Relaxed surfaces of InWO4 (Cmmm)

Miller indices refer to the conventional cell with roughly a = 6.6 Å, b = 6.8 Å, c = 3.2 Å. A slab's termination, or an adsorbate's site, needn't be the most stable one. Unless it was free, the lattice is the bulk crystal's, which may come from another functional.

A (100) slab (6 In, 24 O and 6 W atoms, net moment 6 μB), relaxed in r2SCAN+U:
36
Lattice="6.4697 0 0 0 6.765 0 0 0 25.1779" pbc="T T F"
O 1.612 0.321 6.212
O 4.849 6.444 6.212
W 4.848 0.049 7.878
W 1.613 6.716 7.879
O 3.335 1.335 7.965
O 6.359 1.337 7.966
O 0.102 5.428 7.966
O 3.125 5.43 7.965
In 3.23 3.382 8.16
In 6.465 3.383 8.164
O 1.613 3.27 9.438
O 4.846 3.494 9.438
O 1.612 0.129 9.899
O 4.848 6.637 9.899
In 3.23 0.001 11.339
In 6.465 0.001 11.339
O 3.295 2.183 11.343
O 6.4 2.183 11.343
W 1.613 3.365 11.344
W 4.847 3.402 11.343
O 0.06 4.584 11.342
O 3.166 4.584 11.342
O 1.612 0.133 12.779
O 4.848 6.635 12.78
O 1.614 3.273 13.248
O 4.847 3.496 13.247
In 3.231 3.384 14.527
In 6.464 3.384 14.523
O 3.336 1.335 14.713
O 6.357 1.337 14.713
O 0.102 5.432 14.712
O 3.124 5.433 14.713
W 4.847 0.051 14.799
W 1.612 6.717 14.798
O 1.612 0.325 16.465
O 4.848 6.442 16.465

A (100) slab with H added as an adsorbate (1 H, 6 In, 24 O and 6 W atoms, net moment 5 μB), relaxed in r2SCAN+U with the first 10 atoms held:
37
Lattice="6.4697 0 0 0 6.765 0 0 0 25.1779" pbc="T T F"
O 1.612 0.321 6.212
O 4.849 6.444 6.212
W 4.848 0.049 7.878
W 1.613 6.716 7.879
O 3.335 1.335 7.965
O 6.359 1.337 7.966
O 0.102 5.428 7.966
O 3.125 5.43 7.965
In 3.23 3.382 8.16
In 6.465 3.383 8.164
O 4.849 3.481 9.447
O 1.611 3.287 9.477
O 1.607 0.159 9.875
O 4.852 6.644 9.903
In 0.015 0.007 11.245
In 3.211 0.011 11.232
O 0.065 4.6 11.347
O 3.167 4.605 11.338
O 3.289 2.18 11.356
O 6.406 2.18 11.387
W 1.62 3.377 11.437
W 4.851 3.407 11.392
O 1.613 0.14 12.708
O 4.851 6.605 12.711
O 4.814 3.536 13.247
O 1.642 3.33 13.337
O 6.22 1.311 14.511
O 0.031 5.546 14.544
W 4.85 0.095 14.559
O 3.401 1.259 14.57
In 6.42 3.455 14.669
O 3.247 5.583 14.716
W 1.639 6.736 14.666
In 3.292 3.429 14.797
O 1.429 0.443 16.318
O 5.022 6.606 16.439
H 5.909 6.7 16.827

A (100) slab with H added as an adsorbate (1 H, 6 In, 24 O and 6 W atoms, net moment 5 μB), relaxed in r2SCAN+U with the first 10 atoms held:
37
Lattice="6.4697 0 0 0 6.765 0 0 0 25.1779" pbc="T T F"
O 1.612 0.321 6.212
O 4.849 6.444 6.212
W 4.848 0.049 7.878
W 1.613 6.716 7.879
O 3.335 1.335 7.965
O 6.359 1.337 7.966
O 0.102 5.428 7.966
O 3.125 5.43 7.965
In 3.23 3.382 8.16
In 6.465 3.383 8.164
O 4.848 3.466 9.447
O 1.62 3.259 9.474
O 1.584 0.165 9.882
O 4.83 6.647 9.896
In 6.444 -0.001 11.202
In 3.182 6.749 11.177
O 0.082 4.603 11.276
O 3.165 4.592 11.312
O 3.306 2.153 11.423
O 6.405 2.165 11.381
W 4.861 3.41 11.414
W 1.62 3.377 11.482
O 1.537 0.073 12.723
O 4.783 6.393 12.677
O 4.959 3.681 13.235
O 1.619 3.426 13.342
O 6.157 1.264 14.09
W 4.602 0.326 14.377
O 3.341 1.604 14.354
W 1.525 0.228 14.6
O 3.041 5.809 14.635
In 0.096 3.271 14.833
In 3.633 3.749 14.988
O 0.618 5.376 15.36
H 6.256 5.713 15.848
O 1.355 1.497 15.872
O 5.039 6.51 15.989

A (100) slab with H added as an adsorbate (1 H, 6 In, 24 O and 6 W atoms, net moment 5 μB), relaxed in r2SCAN+U with the first 10 atoms held:
37
Lattice="6.4697 0 0 0 6.765 0 0 0 25.1779" pbc="T T F"
O 1.612 0.321 6.212
O 4.849 6.444 6.212
W 4.848 0.049 7.878
W 1.613 6.716 7.879
O 3.335 1.335 7.965
O 6.359 1.337 7.966
O 0.102 5.428 7.966
O 3.125 5.43 7.965
In 3.23 3.382 8.16
In 6.465 3.383 8.164
O 4.85 3.473 9.441
O 1.609 3.295 9.458
O 1.607 0.153 9.879
O 4.854 6.651 9.915
In 0.021 0.009 11.29
In 3.209 0.01 11.27
O 3.279 2.181 11.335
O 0.046 4.595 11.347
O 3.184 4.6 11.323
O 6.416 2.186 11.38
W 1.62 3.382 11.391
W 4.846 3.403 11.371
O 1.621 0.049 12.74
O 4.859 6.685 12.768
O 4.795 3.491 13.247
O 1.657 3.335 13.284
In 6.443 3.378 14.549
W 4.797 0.022 14.638
O 6.358 1.294 14.563
O 0.015 5.462 14.641
O 3.276 1.248 14.684
In 3.247 3.388 14.713
O 3.202 5.53 14.776
W 1.576 6.748 14.76
O 1.425 0.234 16.463
O 5.053 6.736 16.506
H 5.936 0.023 16.912

A (100) slab with H added as an adsorbate (1 H, 6 In, 24 O and 6 W atoms, net moment 5 μB), relaxed in r2SCAN+U with the first 10 atoms held:
37
Lattice="6.4697 0 0 0 6.765 0 0 0 25.1779" pbc="T T F"
O 1.612 0.321 6.212
O 4.849 6.444 6.212
W 4.848 0.049 7.878
W 1.613 6.716 7.879
O 3.335 1.335 7.965
O 6.359 1.337 7.966
O 0.102 5.428 7.966
O 3.125 5.43 7.965
In 3.23 3.382 8.16
In 6.465 3.383 8.164
O 4.847 3.489 9.431
O 1.612 3.275 9.495
O 1.61 0.169 9.871
O 4.851 6.65 9.902
In 0.016 0.009 11.232
In 3.211 0.012 11.221
O 0.079 4.605 11.328
O 3.15 4.609 11.317
O 3.297 2.18 11.386
O 6.402 2.182 11.399
W 4.851 3.413 11.369
W 1.619 3.384 11.479
O 1.616 0.145 12.695
O 4.851 6.549 12.705
O 4.825 3.65 13.193
O 1.63 3.37 13.394
O 6.202 1.336 14.404
W 4.816 0.146 14.526
O 3.417 1.319 14.478
W 1.6 0.036 14.643
O 0.058 5.591 14.644
In 6.334 3.482 14.717
In 3.384 3.493 14.803
O 3.187 5.63 14.756
O 1.47 0.745 16.224
O 4.985 6.749 16.417
H 5.859 0.063 16.824

A (100) slab with H added as an adsorbate (1 H, 6 In, 24 O and 6 W atoms, net moment 6 μB), relaxed in r2SCAN+U with the first 10 atoms held:
37
Lattice="6.4697 0 0 0 6.765 0 0 0 25.1779" pbc="T T F"
O 1.612 0.321 6.212
O 4.849 6.444 6.212
W 4.848 0.049 7.878
W 1.613 6.716 7.879
O 3.335 1.335 7.965
O 6.359 1.337 7.966
O 0.102 5.428 7.966
O 3.125 5.43 7.965
In 3.23 3.382 8.16
In 6.465 3.383 8.164
O 1.612 3.313 9.459
O 4.848 3.463 9.451
O 1.608 0.152 9.88
O 4.854 6.652 9.916
In 0.022 0.009 11.296
In 3.21 0.009 11.272
O 3.267 2.182 11.346
O 3.196 4.599 11.338
O 6.429 2.185 11.367
W 1.616 3.383 11.386
W 4.846 3.399 11.377
O 0.029 4.596 11.36
O 1.628 0.02 12.743
O 4.854 6.758 12.775
O 1.64 3.352 13.277
O 4.81 3.44 13.266
W 4.801 0.008 14.648
O 6.41 1.298 14.593
In 6.455 3.392 14.587
O 6.436 5.487 14.603
O 3.246 1.262 14.743
In 3.23 3.393 14.671
W 1.571 0.013 14.769
O 3.228 5.523 14.756
O 1.407 0.048 16.491
O 5.07 6.763 16.514
H 5.965 0.009 16.899

A (100) slab (6 In, 24 O and 6 W atoms, net moment 4 μB), relaxed in r2SCAN+U with the first 10 atoms held:
36
Lattice="6.4697 0 0 0 6.765 0 0 0 25.1779" pbc="T T F"
O 1.612 0.321 6.212
O 4.849 6.444 6.212
W 4.848 0.049 7.878
W 1.613 6.716 7.879
O 3.335 1.335 7.965
O 6.359 1.337 7.966
O 0.102 5.428 7.966
O 3.125 5.43 7.965
In 3.23 3.382 8.16
In 6.465 3.383 8.164
O 4.846 3.508 9.429
O 1.613 3.255 9.487
O 1.613 0.139 9.893
O 4.848 6.633 9.885
In 3.238 6.761 11.224
In 6.459 6.76 11.222
O 0.101 4.596 11.323
O 3.125 4.596 11.322
O 3.313 2.169 11.368
O 6.382 2.169 11.369
W 4.848 3.409 11.37
W 1.613 3.36 11.478
O 1.612 0.329 12.689
O 4.85 6.375 12.679
O 4.844 3.654 13.191
O 1.612 3.329 13.392
O 3.482 1.334 14.315
O 6.22 1.338 14.332
W 1.614 0.076 14.543
W 4.85 0.149 14.522
O 0.253 5.599 14.641
O 2.967 5.598 14.641
In 3.373 3.457 14.771
In 6.321 3.463 14.758
O 1.621 1.116 15.941
O 4.842 6.406 16.169
